Relaxed crystal structures

Hf3MoO9 (P-1), relaxed in r2SCAN:
{"group": "P-1", "cell": {"a": 11.686, "b": 5.067, "c": 5.358, "alpha": 90.41, "beta": 102.2, "gamma": 99.52}, "sites": [["Hf", "2i", 0.1046, 0.5715, 0.3114], ["Hf", "2i", 0.1, 0.0054, 0.8085], ["Hf", "2i", 0.3446, 0.5947, 0.7583], ["Mo", "2i", 0.3508, 0.1256, 0.2537], ["O", "2i", 0.0238, 0.2672, 0.0317], ["O", "2i", 0.0249, 0.2544, 0.5312], ["O", "2i", 0.1841, 0.9199, 0.1875], ["O", "2i", 0.1876, 0.7358, 0.6849], ["O", "2i", 0.2671, 0.4287, 0.3962], ["O", "2i", 0.2607, 0.2735, 0.9033], ["O", "2i", 0.3838, -0.0053, 0.5555], ["O", "2i", 0.3868, 0.8731, 0.0676], ["O", "2i", 0.4757, 0.3907, 0.2344]]}

Hf4V2O13 (C2/c), relaxed in r2SCAN:
{"group": "C2/c", "cell": {"a": 31.726, "b": 5.073, "c": 5.35, "beta": 98.33}, "sites": [["Hf", "8f", 0.1321, 0.2178, 0.0831], ["Hf", "8f", 0.2056, 0.2868, 0.6263], ["V", "8f", 0.0507, 0.2702, 0.411], ["O", "4e", 0, 0.37, 0.25], ["O", "8f", 0.0378, 0.0912, 0.6357], ["O", "8f", 0.0758, 0.4436, 0.0582], ["O", "8f", 0.1031, 0.0966, 0.3966], ["O", "8f", 0.1609, 0.4897, 0.8634], ["O", "8f", 0.1775, 0.0006, 0.8371], ["O", "8f", 0.2396, 0.4331, 0.3389]]}

Hf5W3O19 (P-1), relaxed in r2SCAN:
{"group": "P-1", "cell": {"a": 24.01, "b": 5.116, "c": 5.367, "alpha": 90.47, "beta": 98.38, "gamma": 95.04}, "sites": [["Hf", "2i", 0.0586, 0.4861, 0.7034], ["Hf", "2i", 0.0588, 0.0614, 0.2043], ["Hf", "2i", 0.1556, 0.6007, 0.2865], ["Hf", "2i", 0.155, 0.0312, 0.7903], ["Hf", "2i", 0.2691, 0.587, 0.7058], ["W", "2i", 0.2744, 0.1099, 0.2042], ["W", "2i", 0.4283, 0.2709, 0.2216], ["W", "2i", 0.418, 0.7669, 0.7041], ["O", "2i", 0.0144, 0.1841, 0.854], ["O", "2i", 0.0143, 0.3272, 0.354], ["O", "2i", 0.0954, 0.788, 0.9632], ["O", "2i", 0.0944, 0.79, 0.4617], ["O", "2i", 0.1179, 0.311, 0.0194], ["O", "2i", 0.1186, 0.2886, 0.5198], ["O", "2i", 0.194, 0.9272, 0.1555], ["O", "2i", 0.1935, 0.7417, 0.6493], ["O", "2i", 0.2347, 0.4166, 0.3503], ["O", "2i", 0.2332, 0.2682, 0.8692], ["O", "2i", 0.2873, 0.9619, 0.4997], ["O", "2i", 0.2888, 0.8365, 1.0142], ["O", "2i", 0.343, 0.296, 0.1869], ["O", "2i", 0.3511, 0.5655, 0.6793], ["O", "2i", 0.4075, 0.937, 0.4142], ["O", "2i", 0.4058, 1.0212, 0.9152], ["O", "2i", 0.4383, 0.5365, 0.0193], ["O", "2i", 0.4402, 0.4483, 0.5142], ["O", "2i", 0.4996, 0.1559, 0.2432]]}

Hf5Mo3O19 (P-1), relaxed in r2SCAN:
{"group": "P-1", "cell": {"a": 23.872, "b": 5.136, "c": 5.369, "alpha": 90.4, "beta": 98.9, "gamma": 94.95}, "sites": [["Hf", "2i", 0.059, 0.4847, 0.7056], ["Hf", "2i", 0.0592, 0.0615, 0.207], ["Hf", "2i", 0.1565, 0.5991, 0.2907], ["Hf", "2i", 0.1552, 0.0272, 0.7948], ["Hf", "2i", 0.2691, 0.5701, 0.7057], ["Mo", "2i", 0.2771, 0.0964, 0.2047], ["Mo", "2i", 0.4302, 0.2885, 0.2286], ["Mo", "2i", 0.4172, 0.785, 0.7027], ["O", "2i", 0.0146, 0.1816, 0.8526], ["O", "2i", 0.0146, 0.3295, 0.3528], ["O", "2i", 0.0955, 0.7854, 0.9681], ["O", "2i", 0.0953, 0.7913, 0.4679], ["O", "2i", 0.1186, 0.309, 0.0227], ["O", "2i", 0.1192, 0.2884, 0.5237], ["O", "2i", 0.1952, 0.924, 0.1591], ["O", "2i", 0.1954, 0.7403, 0.6573], ["O", "2i", 0.2349, 0.4206, 0.3554], ["O", "2i", 0.2339, 0.2607, 0.8712], ["O", "2i", 0.2892, 0.9649, 0.5038], ["O", "2i", 0.2916, 0.8297, 0.0213], ["O", "2i", 0.3433, 0.2991, 0.1867], ["O", "2i", 0.353, 0.5685, 0.6859], ["O", "2i", 0.4072, 0.9314, 0.4082], ["O", "2i", 0.4054, 0.0351, 0.9047], ["O", "2i", 0.4397, 0.5509, 0.0353], ["O", "2i", 0.4412, 0.4417, 0.524], ["O", "2i", 0.4994, 0.1539, 0.2421]]}

Hf5W3O19 (C2), relaxed in r2SCAN:
{"group": "C2", "cell": {"a": 47.769, "b": 5.121, "c": 5.365, "beta": 98.48}, "sites": [["Hf", "4c", 0.2794, 0.4618, 0.4537], ["Hf", "4c", 0.2794, 0.0369, 0.9542], ["Hf", "4c", 0.3278, 0.5339, 0.0379], ["Hf", "4c", 0.3276, 0.9653, 0.5395], ["Hf", "4c", 0.3852, 0.475, 0.4541], ["W", "4c", 0.3869, 0.9937, 0.952], ["W", "4c", 0.463, 0.0957, 0.974], ["W", "4c", 0.4599, 0.598, 0.4565], ["O", "4c", 0.2572, 0.1758, 0.6026], ["O", "4c", 0.2572, 0.3207, 0.104], ["O", "4c", 0.2978, 0.7475, 0.7139], ["O", "4c", 0.2973, 0.7503, 0.2123], ["O", "4c", 0.309, 0.2614, 0.7695], ["O", "4c", 0.3094, 0.2389, 0.2696], ["O", "4c", 0.347, 0.8475, 0.9066], ["O", "4c", 0.3469, 0.6611, 0.4004], ["O", "4c", 0.3674, 0.3202, 0.101], ["O", "4c", 0.3667, 0.1713, 0.6191], ["O", "4c", 0.3936, 0.8426, 0.2499], ["O", "4c", 0.3945, 0.7173, 0.7651], ["O", "4c", 0.4213, 0.1578, 0.9349], ["O", "4c", 0.426, 0.4221, 0.433], ["O", "4c", 0.4534, 0.7683, 0.1613], ["O", "4c", 0.4533, 0.8558, 0.665], ["O", "4c", 0.4691, 0.3554, 0.7716], ["O", "4c", 0.4698, 0.2639, 0.265], ["O", "2a", 0, 0.4542, 0], ["O", "2b", 0, 0.1393, 0.5]]}

Hf5W3O19 (P-1), relaxed in r2SCAN:
{"group": "P-1", "cell": {"a": 24.752, "b": 5.557, "c": 5.547, "alpha": 90.11, "beta": 93.09, "gamma": 93.11}, "sites": [["Hf", "2i", 0.0547, 0.1382, 0.1383], ["Hf", "2i", 0.0547, 0.6379, 0.6385], ["Hf", "2i", 0.1634, 0.4134, 0.9136], ["Hf", "2i", 0.1635, 0.9157, 0.4159], ["Hf", "2i", 0.2713, 0.6876, 0.1934], ["W", "2i", 0.2728, 0.1895, 0.6933], ["W", "2i", 0.4262, 0.3006, 0.7321], ["W", "2i", 0.424, 0.804, 0.2322], ["O", "2i", 0.0325, 0.8802, 0.8855], ["O", "2i", 0.0324, 0.3847, 0.381], ["O", "2i", 0.0769, 0.3905, 0.8909], ["O", "2i", 0.0769, 0.8962, 0.3966], ["O", "2i", 0.1413, 0.1599, 0.1603], ["O", "2i", 0.1413, 0.6585, 0.6587], ["O", "2i", 0.185, 0.6704, 0.1692], ["O", "2i", 0.1857, 0.1687, 0.6714], ["O", "2i", 0.2523, 0.4249, 0.9274], ["O", "2i", 0.2525, 0.9445, 0.4468], ["O", "2i", 0.271, 0.9521, 0.9264], ["O", "2i", 0.2702, 0.4239, 0.4537], ["O", "2i", 0.3471, 0.2181, 0.7144], ["O", "2i", 0.352, 0.7134, 0.213], ["O", "2i", 0.4247, 0.5033, 0.9753], ["O", "2i", 0.4255, 0.0072, -0.0124], ["O", "2i", 0.4245, 1.0074, 0.4787], ["O", "2i", 0.4249, 0.5043, 0.4898], ["O", "2i", 0.5001, 0.2565, 0.7489]]}
